Relaxed point defects in RbBa3Ir6O19 (P21)

Each is one defect in a periodic cell, named by the atoms that it adds and removes. Nearby atoms may have rearranged, and its site needn't be the most stable one. Unless it was free, the lattice is the bulk crystal's, which may come from another functional.

One O vacancy (Ba6Ir12O37Rb2, net moment 0.2 μB), relaxed in r2SCAN:
57
Lattice="0.0527 0 -9.4505 0 -9.4515 0 -9.4519 0 0.0032" pbc="T T T"
O -2.406 -6.151 -8.998
O -2.204 -3.279 -9.011
Ir -7.056 -0.012 -8.589
O -5.121 -9.353 -8.518
Ba -5.595 -6.19 -8.536
Rb -8.51 -3.267 -8.541
O -8.961 -0.085 -8.494
O -2.338 -0.019 -8.369
O -3.798 -1.947 -7.22
Ir -0.815 -9.441 -7.096
O -7.037 -8.174 -7.086
O -0.899 -7.524 -7.137
Ir -2.323 -6.222 -7.088
O -3.597 -4.711 -7.1
Ir -2.311 -3.217 -7.083
O -7.025 -1.272 -7.073
Ir -3.82 -0.002 -7.073
O -3.799 -7.508 -6.961
O -1.051 -4.726 -7.041
O -6.874 -4.897 -6.909
O -0.886 -1.91 -6.924
O -2.322 -9.45 -5.773
O -8.974 -9.335 -5.628
Ba -8.497 -6.187 -5.619
Ba -5.579 -3.269 -5.623
O -5.109 -0.098 -5.617
Ir -7.042 0 -5.584
O -2.263 -6.151 -5.156
O -2.453 -3.251 -5.148
O -6.92 -7.981 -4.292
O -7.162 -1.469 -4.303
Ba -4.117 -7.666 -4.12
Ba -0.574 -1.749 -4.128
Ir -2.354 -4.709 -3.856
O -4.296 -4.841 -3.834
O -0.406 -4.586 -3.834
O -7.072 -4.72 -3.632
O -8.498 -6.643 -2.483
O -5.602 -2.794 -2.453
O -5.761 -9.443 -2.367
Ir -7.083 -7.948 -2.351
O -2.387 -6.008 -2.379
Ir -8.576 -4.731 -2.351
Ir -5.572 -4.725 -2.352
O -2.364 -3.411 -2.354
Ir -7.059 -1.5 -2.362
O -8.355 -0.016 -2.402
O -8.495 -2.802 -2.293
O -5.621 -6.658 -2.242
O -7.065 -4.734 -1.085
O -0.441 -4.815 -0.97
Ir -2.337 -4.734 -0.852
O -4.274 -4.6 -0.897
Rb -0.788 -7.882 -0.807
Ba -4.11 -1.754 -0.585
O -7.172 -8.023 -0.431
O -6.943 -1.445 -0.437
